Relaxed structures from a DFT study of these cases:
- a 2-atom Ag cluster on bare monoclinic HfO2(-111)
- a single Ag adatom on bare monoclinic HfO2(-111)
- a 3-atom Ag cluster on bare monoclinic HfO2(-111)
- a 4-atom Ag cluster on bare monoclinic HfO2(-111)
- a 5-atom Ag cluster on bare monoclinic HfO2(-111)
- a 6-atom Ag cluster on bare monoclinic HfO2(-111)

They can include metastable forms and reference structures, such as a clean host or a free molecule. Learned potentials proposed many of the starting structures, and made any amorphous part.

A slab (Ag5Hf36O72, net moment 1 μB), relaxed in rev-vdW-DF2 with the first 36 atoms held:
113
Lattice="11.8704 0 0 -4.9449 11.0328 0 0 0 27.3" pbc="T T F"
O 7.924 3.174 2
O 2.319 6.852 2
O -3.286 10.529 2
O 10.59 0.416 2.448
O 4.985 4.093 2.448
O -0.62 7.771 2.448
O 4.385 0.5 2.553
O -1.22 4.177 2.553
O 5.045 7.855 2.553
O 8.164 0.628 2.949
Hf 9.442 2.306 2.904
O 2.559 4.306 2.949
Hf 3.837 5.984 2.904
O -3.046 7.983 2.949
Hf -1.768 9.662 2.904
O 1.771 1.988 3.136
O 8.036 5.665 3.136
O 2.431 9.343 3.136
Hf 3.79 2.556 3.16
Hf -1.815 6.234 3.16
Hf 4.451 9.911 3.16
Hf 6.25 0.095 3.445
Hf 0.579 0.316 3.425
Hf 0.645 3.772 3.445
Hf 6.844 3.994 3.425
Hf 6.91 7.45 3.445
Hf 1.239 7.671 3.425
O 5.826 2.098 3.943
O 0.221 5.776 3.943
O 6.486 9.454 3.943
O -0.571 2.208 4.154
O 5.695 5.886 4.154
O 0.09 9.564 4.154
O 8.513 3.06 4.492
O 2.908 6.738 4.492
O -2.697 10.416 4.492
O 3.734 2.894 5.143
O 4.394 10.251 5.133
O -1.877 6.58 5.154
O 6.634 0.187 5.506
O 1.034 3.863 5.509
O 7.309 7.527 5.518
O 6.496 3.943 5.746
O 0.223 0.259 5.755
O 0.882 7.617 5.755
Hf 5.482 2.023 6.047
Hf -0.135 5.709 6.059
Hf 6.158 9.371 6.051
O 4.205 0.431 6.219
O -1.399 4.103 6.194
O 4.876 7.776 6.216
Hf -0.283 2.247 6.294
Hf 5.985 5.92 6.297
Hf 0.371 9.606 6.308
Hf 8.535 3.536 6.518
Hf 2.926 7.204 6.506
Hf -2.684 10.87 6.523
O 9.65 1.671 6.613
O 4.032 5.346 6.578
O -1.561 9.024 6.607
Hf 8.369 0.079 6.746
Hf 2.767 3.759 6.76
Hf -2.83 7.43 6.813
O 1.763 1.834 7.061
O 8.021 5.511 7.102
O 2.419 9.189 7.063
O 7.214 1.922 7.31
O 1.607 5.591 7.315
O -3.979 9.264 7.318
O 5.126 10.202 7.633
O 4.533 2.896 7.677
O -1.097 6.527 7.711
O -0.233 2.785 8.314
O 5.967 6.325 8.338
O 0.423 10.113 8.326
O 3.223 7.246 8.64
O 8.84 3.559 8.652
O -2.376 10.966 8.684
O 8.036 0 8.858
O 2.431 3.675 8.861
O -3.206 7.343 8.921
Hf 1.447 1.769 9.329
Hf 2.082 9.121 9.331
O 0.14 0.138 9.404
Hf 7.615 2.003 9.375
Hf 7.687 5.453 9.395
Hf 1.994 5.666 9.378
Hf -3.588 9.378 9.444
Hf 5.094 10.565 9.608
Hf 4.48 3.242 9.658
O 6.503 3.8 9.742
Hf -1.139 6.879 9.736
O 0.891 7.455 9.665
O 6.305 8.813 9.736
O 5.714 1.478 9.899
Hf -1.184 3.431 9.933
Hf 5.037 7.152 9.899
O 0.121 5.103 9.968
O -1.582 8.929 10.017
Hf -0.543 10.855 9.953
O 9.468 1.588 10.286
O 3.857 5.285 10.291
O 3.29 1.729 10.363
O -2.356 5.28 10.404
O 3.908 9.014 10.381
O 1.058 9.957 10.842
O 0.312 2.442 10.853
O 6.612 6.35 10.87
Ag 0.822 0.132 11.961
Ag 7.566 8.183 12.13
Ag 0.297 8.456 12.401
Ag -2.102 9.646 12.682
Ag -1.837 6.898 12.8

A slab (Ag5Hf36O72, net moment 1 μB), relaxed in PBEsol with the first 36 atoms held:
113
Lattice="11.8704 0 0 -4.9449 11.0328 0 0 0 27.3" pbc="T T F"
O 7.924 3.174 2
O 2.319 6.852 2
O -3.286 10.529 2
O 10.59 0.416 2.448
O 4.985 4.093 2.448
O -0.62 7.771 2.448
O 4.385 0.5 2.553
O -1.22 4.177 2.553
O 5.045 7.855 2.553
O 8.164 0.628 2.949
Hf 9.442 2.306 2.904
O 2.559 4.306 2.949
Hf 3.837 5.984 2.904
O -3.046 7.983 2.949
Hf -1.768 9.662 2.904
O 1.771 1.988 3.136
O 8.036 5.665 3.136
O 2.431 9.343 3.136
Hf 3.79 2.556 3.16
Hf -1.815 6.234 3.16
Hf 4.451 9.911 3.16
Hf 6.25 0.095 3.445
Hf 0.579 0.316 3.425
Hf 0.645 3.772 3.445
Hf 6.844 3.994 3.425
Hf 6.91 7.45 3.445
Hf 1.239 7.671 3.425
O 5.826 2.098 3.943
O 0.221 5.776 3.943
O 6.486 9.454 3.943
O -0.571 2.208 4.154
O 5.695 5.886 4.154
O 0.09 9.564 4.154
O 8.513 3.06 4.492
O 2.908 6.738 4.492
O -2.697 10.416 4.492
O 3.739 2.892 5.13
O -1.868 6.585 5.13
O 4.397 10.262 5.127
O 6.638 0.184 5.497
O 1.032 3.858 5.494
O 7.294 7.528 5.497
O 0.23 0.268 5.73
O 6.499 3.94 5.731
O 0.889 7.621 5.731
Hf 5.485 2.012 6.026
Hf -0.127 5.702 6.023
Hf 6.143 9.381 6.046
O 4.207 0.429 6.191
O -1.401 4.11 6.159
O 4.871 7.778 6.18
Hf -0.284 2.243 6.27
Hf 5.979 5.923 6.263
Hf 0.383 9.608 6.275
Hf 8.538 3.535 6.482
Hf 2.928 7.22 6.492
Hf -2.683 10.873 6.504
O 9.653 1.682 6.605
O 4.036 5.35 6.568
O -1.551 9.03 6.588
Hf 2.771 3.766 6.733
Hf -2.842 7.46 6.75
Hf 8.389 0.069 6.758
O 1.766 1.833 7.048
O 8.027 5.521 7.047
O 2.413 9.197 7.05
O 7.228 1.918 7.28
O 1.615 5.6 7.272
O -3.975 9.273 7.258
O 4.518 2.884 7.635
O -1.102 6.549 7.638
O 5.125 10.195 7.632
O -0.212 2.843 8.25
O 6.005 6.384 8.277
O 0.427 10.141 8.279
O 8.831 3.605 8.604
O 3.244 7.237 8.604
O -2.364 10.928 8.644
O 2.435 3.687 8.82
O -3.188 7.379 8.841
O 8.056 0.015 8.87
O 0.158 0.157 9.263
Hf 1.446 1.765 9.264
Hf 7.61 2.023 9.322
Hf 7.715 5.447 9.266
Hf 2.01 5.683 9.319
Hf 2.067 9.153 9.341
Hf -3.592 9.385 9.4
Hf 4.473 3.238 9.598
O 6.493 3.813 9.6
Hf -1.125 6.919 9.599
O 0.893 7.473 9.568
O 6.336 8.815 9.732
Hf 5.125 10.581 9.66
Hf -1.19 3.51 9.826
Hf 5.043 7.166 9.832
O 5.714 1.502 9.883
O 0.121 5.166 9.914
Hf -0.517 10.842 9.881
O -1.627 8.916 10.142
O 9.48 1.682 10.203
O 3.876 5.288 10.215
O 3.28 1.711 10.289
O -2.332 5.367 10.296
O 3.916 8.996 10.32
O 0.318 2.556 10.756
O 6.6 6.249 10.761
O 1 9.953 10.775
Ag -0.231 0.772 11.955
Ag -3.55 9.679 12.381
Ag 7.127 7.19 12.561
Ag 5.658 9.578 12.842
Ag 7.31 8.455 14.773

A slab (Ag5Hf36O72, net moment 1 μB), relaxed in rev-vdW-DF2 with the first 36 atoms held:
113
Lattice="11.8704 0 0 -4.9449 11.0328 0 0 0 27.3" pbc="T T F"
O 7.924 3.174 2
O 2.319 6.852 2
O -3.286 10.529 2
O 10.59 0.416 2.448
O 4.985 4.093 2.448
O -0.62 7.771 2.448
O 4.385 0.5 2.553
O -1.22 4.177 2.553
O 5.045 7.855 2.553
O 8.164 0.628 2.949
Hf 9.442 2.306 2.904
O 2.559 4.306 2.949
Hf 3.837 5.984 2.904
O -3.046 7.983 2.949
Hf -1.768 9.662 2.904
O 1.771 1.988 3.136
O 8.036 5.665 3.136
O 2.431 9.343 3.136
Hf 3.79 2.556 3.16
Hf -1.815 6.234 3.16
Hf 4.451 9.911 3.16
Hf 6.25 0.095 3.445
Hf 0.579 0.316 3.425
Hf 0.645 3.772 3.445
Hf 6.844 3.994 3.425
Hf 6.91 7.45 3.445
Hf 1.239 7.671 3.425
O 5.826 2.098 3.943
O 0.221 5.776 3.943
O 6.486 9.454 3.943
O -0.571 2.208 4.154
O 5.695 5.886 4.154
O 0.09 9.564 4.154
O 8.513 3.06 4.492
O 2.908 6.738 4.492
O -2.697 10.416 4.492
O 3.735 2.893 5.145
O -1.871 6.59 5.145
O 4.393 10.266 5.142
O 6.643 0.186 5.511
O 1.039 3.861 5.509
O 7.3 7.531 5.511
O 0.225 0.266 5.752
O 6.494 3.938 5.751
O 0.885 7.62 5.751
Hf 5.485 2.015 6.049
Hf -0.127 5.706 6.045
Hf 6.143 9.384 6.069
O 4.205 0.428 6.211
O -1.404 4.109 6.174
O 4.868 7.776 6.197
Hf -0.284 2.245 6.294
Hf 5.978 5.924 6.287
Hf 0.383 9.61 6.301
Hf 8.535 3.53 6.503
Hf 2.925 7.214 6.514
Hf -2.686 10.869 6.526
O 9.652 1.677 6.63
O 4.035 5.345 6.588
O -1.552 9.025 6.612
Hf 8.387 0.061 6.788
Hf 2.77 3.757 6.762
Hf -2.844 7.452 6.779
O 1.765 1.83 7.079
O 8.027 5.518 7.074
O 2.413 9.193 7.079
O 7.22 1.912 7.321
O 1.606 5.593 7.313
O -3.983 9.268 7.299
O 4.523 2.876 7.681
O -1.101 6.535 7.684
O 5.128 10.187 7.676
O -0.225 2.838 8.294
O 5.998 6.38 8.316
O 0.42 10.135 8.325
O 8.834 3.602 8.639
O 3.248 7.233 8.639
O -2.361 10.927 8.683
O 8.055 0.009 8.917
O 2.436 3.683 8.867
O -3.19 7.375 8.888
O 0.153 0.157 9.339
Hf 1.44 1.766 9.318
Hf 7.71 5.445 9.317
Hf 7.605 2.019 9.376
Hf 2.005 5.679 9.374
Hf 2.065 9.151 9.397
Hf -3.598 9.381 9.455
O 0.886 7.472 9.619
Hf 4.467 3.232 9.661
O 6.488 3.811 9.66
Hf -1.131 6.912 9.658
Hf 5.119 10.575 9.725
O 6.335 8.811 9.81
O 5.71 1.494 9.94
Hf -1.199 3.503 9.89
Hf 5.037 7.158 9.89
Hf -0.525 10.835 9.945
O 0.118 5.159 9.977
O -1.634 8.912 10.213
O 9.47 1.679 10.276
O 3.867 5.287 10.294
O 3.266 1.703 10.37
O -2.345 5.36 10.374
O 3.908 8.985 10.396
O 0.317 2.547 10.822
O 6.605 6.25 10.823
O 1.004 9.951 10.845
Ag -0.251 0.768 12.092
Ag -3.538 9.652 12.473
Ag 7.128 7.122 12.699
Ag 5.63 9.542 12.982
Ag 7.342 8.417 14.931

A slab (Ag6Hf36O72), relaxed in r2SCAN+rVV10 with the first 36 atoms held:
114
Lattice="11.8704 0 0 -4.9449 11.0328 0 0 0 27.3" pbc="T T F"
O 7.924 3.174 2
O 2.319 6.852 2
O -3.286 10.529 2
O 10.59 0.416 2.448
O 4.985 4.093 2.448
O -0.62 7.771 2.448
O 4.385 0.5 2.553
O -1.22 4.177 2.553
O 5.045 7.855 2.553
O 8.164 0.628 2.949
Hf 9.442 2.306 2.904
O 2.559 4.306 2.949
Hf 3.837 5.984 2.904
O -3.046 7.983 2.949
Hf -1.768 9.662 2.904
O 1.771 1.988 3.136
O 8.036 5.665 3.136
O 2.431 9.343 3.136
Hf 3.79 2.556 3.16
Hf -1.815 6.234 3.16
Hf 4.451 9.911 3.16
Hf 6.25 0.095 3.445
Hf 0.579 0.316 3.425
Hf 0.645 3.772 3.445
Hf 6.844 3.994 3.425
Hf 6.91 7.45 3.445
Hf 1.239 7.671 3.425
O 5.826 2.098 3.943
O 0.221 5.776 3.943
O 6.486 9.454 3.943
O -0.571 2.208 4.154
O 5.695 5.886 4.154
O 0.09 9.564 4.154
O 8.513 3.06 4.492
O 2.908 6.738 4.492
O -2.697 10.416 4.492
O 3.735 2.905 5.133
O -1.865 6.573 5.132
O 4.396 10.241 5.127
O 6.633 0.179 5.496
O 1.036 3.861 5.506
O 7.297 7.535 5.497
O 0.229 0.259 5.732
O 6.49 3.946 5.737
O 0.891 7.615 5.74
Hf 5.478 2.032 6.031
Hf 6.147 9.373 6.031
Hf -0.115 5.706 6.052
O 4.212 0.429 6.181
O -1.385 4.104 6.196
O 4.871 7.786 6.205
Hf -0.29 2.241 6.263
Hf 5.983 5.929 6.29
Hf 0.37 9.594 6.268
Hf 8.538 3.543 6.494
Hf 2.933 7.2 6.51
Hf -2.669 10.885 6.484
O 9.635 1.673 6.557
O 4.043 5.354 6.589
O -1.567 9.027 6.582
Hf 8.372 0.088 6.724
Hf 2.768 3.77 6.763
Hf -2.829 7.417 6.755
O 1.757 1.837 7.042
O 8.028 5.515 7.045
O 2.421 9.19 7.045
O 7.216 1.931 7.268
O 1.63 5.602 7.312
O -3.988 9.263 7.28
O -1.113 6.545 7.641
O 5.18 10.254 7.63
O 4.499 2.864 7.651
O -0.284 2.67 8.277
O 6.047 6.449 8.286
O 0.421 10.114 8.269
O 8.833 3.564 8.611
O -2.386 10.929 8.594
O 3.212 7.294 8.663
O 8.027 0.017 8.803
O 2.4 3.668 8.852
O -3.155 7.353 8.868
Hf 1.419 1.758 9.273
Hf 7.601 2.005 9.321
Hf 2.091 9.129 9.279
Hf -3.607 9.358 9.325
Hf 7.649 5.465 9.351
Hf 2.019 5.687 9.41
O 0.841 7.482 9.48
O 0.234 0.116 9.612
Hf 4.467 3.205 9.629
O 6.493 3.776 9.632
Hf 5.138 10.631 9.589
O 0.06 5.121 9.724
Hf -1.143 6.884 9.657
Hf -1.209 3.469 9.848
Hf -0.556 10.836 9.838
O 5.704 1.452 9.858
O 4.06 5.244 9.929
Hf 5.08 7.193 9.909
O 6.363 8.857 9.865
O 9.464 1.606 10.224
O -1.741 9.013 10.223
O 3.244 1.627 10.311
O 3.937 9.144 10.292
O -2.364 5.311 10.356
O 0.314 2.559 10.769
O 6.599 6.279 10.799
O 0.962 9.92 10.784
Ag 1.992 3.382 12.08
Ag 0.375 8.278 12.199
Ag 3.167 7.851 12.333
Ag 3.854 5.245 12.375
Ag -1.311 6.249 12.618
Ag 1.32 5.868 12.815

A slab (Ag6Hf36O72), relaxed in r2SCAN+rVV10 with the first 36 atoms held:
114
Lattice="11.8704 0 0 -4.9449 11.0328 0 0 0 27.3" pbc="T T F"
O 7.924 3.174 2
O 2.319 6.852 2
O -3.286 10.529 2
O 10.59 0.416 2.448
O 4.985 4.093 2.448
O -0.62 7.771 2.448
O 4.385 0.5 2.553
O -1.22 4.177 2.553
O 5.045 7.855 2.553
O 8.164 0.628 2.949
Hf 9.442 2.306 2.904
O 2.559 4.306 2.949
Hf 3.837 5.984 2.904
O -3.046 7.983 2.949
Hf -1.768 9.662 2.904
O 1.771 1.988 3.136
O 8.036 5.665 3.136
O 2.431 9.343 3.136
Hf 3.79 2.556 3.16
Hf -1.815 6.234 3.16
Hf 4.451 9.911 3.16
Hf 6.25 0.095 3.445
Hf 0.579 0.316 3.425
Hf 0.645 3.772 3.445
Hf 6.844 3.994 3.425
Hf 6.91 7.45 3.445
Hf 1.239 7.671 3.425
O 5.826 2.098 3.943
O 0.221 5.776 3.943
O 6.486 9.454 3.943
O -0.571 2.208 4.154
O 5.695 5.886 4.154
O 0.09 9.564 4.154
O 8.513 3.06 4.492
O 2.908 6.738 4.492
O -2.697 10.416 4.492
O 3.734 2.894 5.137
O -1.871 6.556 5.129
O 4.394 10.259 5.132
O 6.638 0.178 5.501
O 1.035 3.856 5.501
O 7.294 7.529 5.496
O 0.229 0.273 5.736
O 6.493 3.939 5.735
O 0.888 7.613 5.733
Hf -0.117 5.692 6.032
Hf 6.138 9.386 6.028
Hf 5.489 2.028 6.052
O 4.218 0.426 6.213
O -1.396 4.105 6.215
O 4.874 7.785 6.194
Hf -0.28 2.257 6.294
Hf 5.973 5.916 6.272
Hf 0.369 9.595 6.264
Hf 8.534 3.511 6.512
Hf 2.934 7.205 6.487
O -1.581 9.026 6.542
Hf -2.676 10.895 6.494
O 9.652 1.674 6.581
O 4.033 5.357 6.568
Hf -2.838 7.44 6.724
Hf 8.368 0.096 6.753
Hf 2.784 3.747 6.769
O 2.424 9.197 7.039
O 1.766 1.845 7.066
O 8.021 5.504 7.053
O 7.229 1.918 7.297
O 1.613 5.586 7.291
O -4.003 9.281 7.267
O 4.51 2.896 7.641
O -1.086 6.579 7.627
O 5.165 10.233 7.642
O -0.239 2.762 8.304
O 5.983 6.383 8.291
O 0.368 9.983 8.281
O 3.221 7.265 8.6
O -2.377 10.885 8.598
O 8.809 3.562 8.665
O -3.197 7.365 8.8
O 3.071 11.025 8.846
O 2.485 3.694 8.897
Hf 7.678 5.433 9.276
Hf 1.981 5.699 9.348
Hf 2.086 9.105 9.274
Hf -3.619 9.35 9.32
Hf 1.391 1.79 9.356
Hf 7.621 1.987 9.433
O 0.226 0.105 9.624
O 5.641 1.4 9.644
O 6.458 3.769 9.595
Hf -1.146 6.931 9.588
O 0.878 7.473 9.614
Hf 5.131 10.57 9.61
Hf 4.476 3.127 9.675
Hf -0.582 10.787 9.838
Hf -1.188 3.496 9.933
O 0.087 5.178 9.882
Hf 5.052 7.16 9.876
O 6.353 8.819 9.853
O 9.624 1.558 10.076
O -2.344 5.425 10.249
O -1.762 8.943 10.232
O 3.25 1.593 10.329
O 3.785 5.454 10.349
O 3.908 9.027 10.336
O 0.363 2.623 10.793
O 6.604 6.263 10.776
O 0.959 9.888 10.768
Ag 7.229 0.107 12.014
Ag 4.351 4.352 12.434
Ag 7.101 4.688 12.433
Ag 8.591 2.29 12.474
Ag 5.885 2.278 12.802
Ag 9.774 4.592 12.925

A slab (Ag6Hf36O72), relaxed in r2SCAN+rVV10 with the first 36 atoms held:
114
Lattice="11.8704 0 0 -4.9449 11.0328 0 0 0 27.3" pbc="T T F"
O 7.924 3.174 2
O 2.319 6.852 2
O -3.286 10.529 2
O 10.59 0.416 2.448
O 4.985 4.093 2.448
O -0.62 7.771 2.448
O 4.385 0.5 2.553
O -1.22 4.177 2.553
O 5.045 7.855 2.553
O 8.164 0.628 2.949
Hf 9.442 2.306 2.904
O 2.559 4.306 2.949
Hf 3.837 5.984 2.904
O -3.046 7.983 2.949
Hf -1.768 9.662 2.904
O 1.771 1.988 3.136
O 8.036 5.665 3.136
O 2.431 9.343 3.136
Hf 3.79 2.556 3.16
Hf -1.815 6.234 3.16
Hf 4.451 9.911 3.16
Hf 6.25 0.095 3.445
Hf 0.579 0.316 3.425
Hf 0.645 3.772 3.445
Hf 6.844 3.994 3.425
Hf 6.91 7.45 3.445
Hf 1.239 7.671 3.425
O 5.826 2.098 3.943
O 0.221 5.776 3.943
O 6.486 9.454 3.943
O -0.571 2.208 4.154
O 5.695 5.886 4.154
O 0.09 9.564 4.154
O 8.513 3.06 4.492
O 2.908 6.738 4.492
O -2.697 10.416 4.492
O 3.732 2.911 5.141
O -1.861 6.577 5.121
O 4.399 10.25 5.126
O 6.634 0.183 5.496
O 1.043 3.849 5.505
O 7.294 7.539 5.492
O 0.235 0.269 5.731
O 6.488 3.946 5.736
O 0.887 7.616 5.74
Hf 5.467 2.039 6.043
Hf -0.098 5.694 6.041
Hf 6.144 9.376 6.029
O 4.21 0.43 6.176
O -1.385 4.104 6.186
O 4.868 7.789 6.199
Hf -0.283 2.243 6.268
Hf 5.978 5.929 6.287
Hf 0.375 9.599 6.268
Hf 8.539 3.539 6.482
Hf 2.927 7.191 6.512
Hf -2.667 10.893 6.491
O 9.64 1.675 6.56
O 4.049 5.353 6.592
O -1.559 9.03 6.588
Hf 8.372 0.095 6.72
Hf -2.834 7.435 6.718
Hf 2.774 3.773 6.791
O 8.034 5.515 7.027
O 2.426 9.189 7.033
O 1.767 1.837 7.072
O 7.216 1.93 7.271
O 1.631 5.595 7.297
O -3.988 9.278 7.271
O -1.127 6.532 7.609
O 5.183 10.257 7.627
O 4.503 2.866 7.68
O -0.271 2.689 8.277
O 6.046 6.455 8.281
O 0.432 10.14 8.272
O 8.837 3.563 8.598
O -2.365 10.913 8.608
O 3.222 7.289 8.666
O 8.029 0.016 8.8
O -3.157 7.364 8.814
O 2.411 3.687 8.892
Hf 1.442 1.761 9.299
Hf 7.592 2 9.323
Hf 7.696 5.448 9.284
Hf 2.113 9.13 9.253
Hf -3.591 9.353 9.322
O 0.819 7.494 9.411
Hf 2.02 5.706 9.462
O 0.243 0.124 9.603
O 6.499 3.789 9.595
Hf -1.149 6.89 9.572
Hf 5.147 10.626 9.584
Hf 4.474 3.23 9.69
O 0.057 5.133 9.736
Hf -1.229 3.482 9.824
O 5.722 1.449 9.915
Hf 5.092 7.19 9.908
O 6.38 8.86 9.868
Hf -0.526 10.81 9.868
O 4.048 5.279 10.003
O 9.463 1.611 10.213
O -1.725 8.962 10.223
O 3.259 1.613 10.314
O -2.341 5.34 10.304
O 3.956 9.125 10.271
O 0.284 2.557 10.779
O 6.709 6.307 10.753
O 0.993 9.857 10.79
Ag 1.472 3.906 12.004
Ag 1.648 8.012 12.008
Ag 3.015 5.871 12.545
Ag 5.706 5.637 12.718
Ag 4.106 3.434 12.822
Ag 4.401 8.072 12.875

A slab (Ag6Hf36O72), relaxed in r2SCAN+rVV10 with the first 36 atoms held:
114
Lattice="11.8704 0 0 -4.9449 11.0328 0 0 0 27.3" pbc="T T F"
O 7.924 3.174 2
O 2.319 6.852 2
O -3.286 10.529 2
O 10.59 0.416 2.448
O 4.985 4.093 2.448
O -0.62 7.771 2.448
O 4.385 0.5 2.553
O -1.22 4.177 2.553
O 5.045 7.855 2.553
O 8.164 0.628 2.949
Hf 9.442 2.306 2.904
O 2.559 4.306 2.949
Hf 3.837 5.984 2.904
O -3.046 7.983 2.949
Hf -1.768 9.662 2.904
O 1.771 1.988 3.136
O 8.036 5.665 3.136
O 2.431 9.343 3.136
Hf 3.79 2.556 3.16
Hf -1.815 6.234 3.16
Hf 4.451 9.911 3.16
Hf 6.25 0.095 3.445
Hf 0.579 0.316 3.425
Hf 0.645 3.772 3.445
Hf 6.844 3.994 3.425
Hf 6.91 7.45 3.445
Hf 1.239 7.671 3.425
O 5.826 2.098 3.943
O 0.221 5.776 3.943
O 6.486 9.454 3.943
O -0.571 2.208 4.154
O 5.695 5.886 4.154
O 0.09 9.564 4.154
O 8.513 3.06 4.492
O 2.908 6.738 4.492
O -2.697 10.416 4.492
O 3.745 2.901 5.12
O -1.868 6.573 5.127
O 4.395 10.266 5.139
O 6.646 0.176 5.503
O 1.029 3.86 5.494
O 7.296 7.539 5.497
O 0.224 0.267 5.739
O 6.494 3.939 5.742
O 0.891 7.622 5.731
Hf 5.504 2.019 6.042
Hf -0.123 5.699 6.031
Hf 6.131 9.393 6.044
O 4.217 0.427 6.178
O -1.395 4.109 6.202
O 4.868 7.789 6.171
Hf -0.287 2.252 6.292
Hf 5.981 5.921 6.268
Hf 0.373 9.601 6.262
Hf 8.534 3.516 6.513
Hf 2.936 7.213 6.485
Hf -2.671 10.892 6.485
O 9.65 1.675 6.583
O 4.048 5.353 6.586
O -1.57 9.029 6.561
Hf 2.774 3.758 6.72
Hf -2.837 7.448 6.729
Hf 8.379 0.097 6.779
O 1.769 1.839 7.029
O 8.037 5.512 7.038
O 2.425 9.194 7.054
O 7.236 1.917 7.299
O 1.616 5.597 7.269
O -3.993 9.283 7.278
O 4.476 2.847 7.613
O -1.087 6.573 7.635
O 5.167 10.231 7.68
O -0.237 2.75 8.294
O 6.043 6.482 8.255
O 0.389 10.062 8.271
O 3.232 7.239 8.597
O -2.37 10.92 8.604
O 8.84 3.599 8.661
O 2.453 3.688 8.814
O -3.178 7.371 8.813
O 8.023 0.015 8.876
Hf 1.447 1.767 9.277
Hf 7.722 5.452 9.256
Hf 2.008 5.674 9.32
Hf 2.082 9.114 9.265
Hf -3.612 9.363 9.332
Hf 7.627 2.026 9.438
O 6.428 3.831 9.359
O 0.234 0.121 9.622
Hf 4.466 3.218 9.582
Hf -1.129 6.93 9.6
O 0.893 7.476 9.587
Hf 5.13 10.598 9.68
O 5.678 1.464 9.751
Hf 5.072 7.154 9.84
Hf -0.539 10.837 9.849
Hf -1.175 3.495 9.934
O 0.111 5.179 9.868
O 6.368 8.828 9.902
O 9.63 1.605 10.06
O 3.885 5.295 10.215
O -1.739 8.967 10.216
O 3.277 1.662 10.305
O -2.318 5.415 10.281
O 3.907 8.974 10.299
O 0.493 2.661 10.742
O 6.596 6.241 10.762
O 0.985 9.919 10.763
Ag 6.849 4.473 12.078
Ag 2.77 10.396 12.117
Ag 7.152 1.911 12.473
Ag -0.235 2.572 12.871
Ag 9.233 3.592 12.946
Ag 9.625 0.842 13.115

A slab (Ag6Hf36O72), relaxed in r2SCAN+rVV10 with the first 36 atoms held:
114
Lattice="11.8704 0 0 -4.9449 11.0328 0 0 0 27.3" pbc="T T F"
O 7.924 3.174 2
O 2.319 6.852 2
O -3.286 10.529 2
O 10.59 0.416 2.448
O 4.985 4.093 2.448
O -0.62 7.771 2.448
O 4.385 0.5 2.553
O -1.22 4.177 2.553
O 5.045 7.855 2.553
O 8.164 0.628 2.949
Hf 9.442 2.306 2.904
O 2.559 4.306 2.949
Hf 3.837 5.984 2.904
O -3.046 7.983 2.949
Hf -1.768 9.662 2.904
O 1.771 1.988 3.136
O 8.036 5.665 3.136
O 2.431 9.343 3.136
Hf 3.79 2.556 3.16
Hf -1.815 6.234 3.16
Hf 4.451 9.911 3.16
Hf 6.25 0.095 3.445
Hf 0.579 0.316 3.425
Hf 0.645 3.772 3.445
Hf 6.844 3.994 3.425
Hf 6.91 7.45 3.445
Hf 1.239 7.671 3.425
O 5.826 2.098 3.943
O 0.221 5.776 3.943
O 6.486 9.454 3.943
O -0.571 2.208 4.154
O 5.695 5.886 4.154
O 0.09 9.564 4.154
O 8.513 3.06 4.492
O 2.908 6.738 4.492
O -2.697 10.416 4.492
O 3.732 2.9 5.137
O -1.868 6.564 5.124
O 4.395 10.239 5.13
O 6.633 0.179 5.498
O 1.037 3.849 5.505
O 7.292 7.537 5.494
O 0.232 0.263 5.73
O 6.49 3.94 5.736
O 0.887 7.617 5.734
Hf 5.473 2.032 6.043
Hf -0.106 5.698 6.04
Hf 6.144 9.376 6.032
O 4.213 0.428 6.194
O -1.379 4.102 6.227
O 4.874 7.786 6.219
Hf -0.284 2.235 6.273
Hf 5.979 5.92 6.285
Hf 0.375 9.595 6.271
O 9.631 1.668 6.542
Hf 8.539 3.528 6.485
Hf 2.93 7.201 6.508
Hf -2.669 10.89 6.493
O 4.045 5.351 6.583
O -1.57 9.034 6.569
Hf 8.369 0.081 6.732
Hf -2.837 7.438 6.724
Hf 2.776 3.761 6.773
O 8.039 5.51 7.03
O 2.421 9.188 7.041
O 1.766 1.835 7.064
O 7.216 1.919 7.278
O 1.635 5.602 7.282
O -3.992 9.274 7.278
O -1.107 6.586 7.605
O 5.188 10.265 7.638
O 4.506 2.871 7.665
O -0.302 2.587 8.297
O 6.03 6.395 8.287
O 0.407 10.085 8.284
O 8.826 3.556 8.608
O -2.395 10.912 8.614
O 3.207 7.278 8.668
O 8.026 0 8.817
O -3.171 7.347 8.821
O 2.403 3.661 8.869
Hf 1.43 1.747 9.318
Hf 7.59 1.989 9.333
Hf 7.691 5.429 9.29
Hf 2.078 9.139 9.318
Hf -3.603 9.348 9.333
Hf 2.012 5.676 9.401
O 6.493 3.776 9.617
O 0.026 5.097 9.578
Hf -1.166 6.87 9.582
O 0.831 7.47 9.56
Hf 5.141 10.608 9.603
O 0.239 0.105 9.707
Hf 4.466 3.217 9.677
Hf -1.224 3.466 9.829
O 6.351 8.826 9.817
O 5.705 1.442 9.876
Hf 5.07 7.164 9.894
Hf -0.532 10.797 9.884
O 3.991 5.258 10.035
O 9.461 1.597 10.227
O -1.745 8.95 10.224
O 3.253 1.617 10.332
O -2.339 5.33 10.321
O 3.937 9.111 10.325
O 0.338 2.635 10.79
O 6.679 6.277 10.762
O 0.98 9.889 10.788
Ag 1.335 6.997 12.022
Ag 1.328 4.194 12.059
Ag 5.518 5.599 12.575
Ag 3.97 7.944 12.602
Ag 4.019 3.233 12.708
Ag 3.055 5.606 13.469
